Relaxed crystal structures

PdSe6I2 (P-1), relaxed in rev-vdW-DF2:
{"group": "P-1", "cell": {"a": 4.431, "b": 7.699, "c": 8.24, "alpha": 65.93, "beta": 88.72, "gamma": 80.66}, "sites": [["Pd", "1a", 0, 0, 0], ["Se", "2i", 0.0845, 0.5214, 0.7562], ["Se", "2i", 0.1502, 0.7287, 0.2867], ["Se", "2i", 0.1735, 0.2102, 0.4936], ["I", "2i", 0.4273, 0.812, 0.8725]]}

Tl2PdSe2 (Pbam), relaxed in rev-vdW-DF2:
{"group": "Pbam", "cell": {"a": 11.295, "b": 6.143, "c": 3.721}, "sites": [["Pd", "2a", 0, 0, 0], ["Se", "4h", 0.1105, 0.1846, 0.5], ["Tl", "4g", 0.1534, 0.6134, 0]]}

IrSeI (Pnma), relaxed in rev-vdW-DF2:
{"group": "Pnma", "cell": {"a": 12.537, "b": 3.872, "c": 5.865}, "sites": [["Ir", "4c", 0.1475, 0.25, 1.0096], ["Se", "4c", 0.8063, 0.25, 0.2433], ["I", "4c", 0.9533, 0.25, 0.7539]]}

IrSeI (C2/m), relaxed in rev-vdW-DF2:
{"group": "C2/m", "cell": {"a": 13.392, "b": 3.798, "c": 6.767, "beta": 119.08}, "sites": [["Ir", "4i", 0.251, 0, 0.2351], ["Se", "4i", 0.8559, 0, 0.182], ["I", "4i", 0.6222, 0, 0.3008]]}

PtSeI (P-1), relaxed in rev-vdW-DF2:
{"group": "P-1", "cell": {"a": 3.862, "b": 6.836, "c": 6.086, "alpha": 95.63, "beta": 83.24, "gamma": 97.81}, "sites": [["Pt", "1a", 0, 0, 0], ["Pt", "1e", 0.5, 0.5, 0], ["Se", "2i", 0.5719, 0.1692, 0.8099], ["I", "2i", 0.1222, 0.3013, 0.3102]]}

IrSeI (P42/mmc), relaxed in rev-vdW-DF2:
{"group": "P4_2/mmc", "cell": {"a": 7.951, "c": 4.966}, "sites": [["Ir", "4j", 0.2463, 0, 0], ["Se", "4l", 0.1942, 0, 0.5], ["I", "4k", 0.2276, 0.5, 0.5]]}

IrSeI (F-43m), relaxed in rev-vdW-DF2:
{"group": "F-43m", "cell": {"a": 10.916}, "sites": [["Ir", "16e", 0.1186, 0.1186, 0.1186], ["Se", "16e", 0.8935, 0.8935, 0.8935], ["I", "16e", 0.3706, 0.3706, 0.3706]]}

PdPtI4 (P21), relaxed in rev-vdW-DF2:
{"group": "P2_1", "cell": {"a": 6.728, "b": 8.514, "c": 6.883, "beta": 103.93}, "sites": [["Pd", "2a", 0.2402, 0.125, 0.7482], ["Pt", "2a", 0.7566, 0.8732, 0.7506], ["I", "2a", 0.9823, 0.0905, 0.9788], ["I", "2a", 0.0132, 0.9067, 0.521], ["I", "2a", 0.4662, 0.3392, 0.9861], ["I", "2a", 0.5327, 0.6598, 0.5147]]}
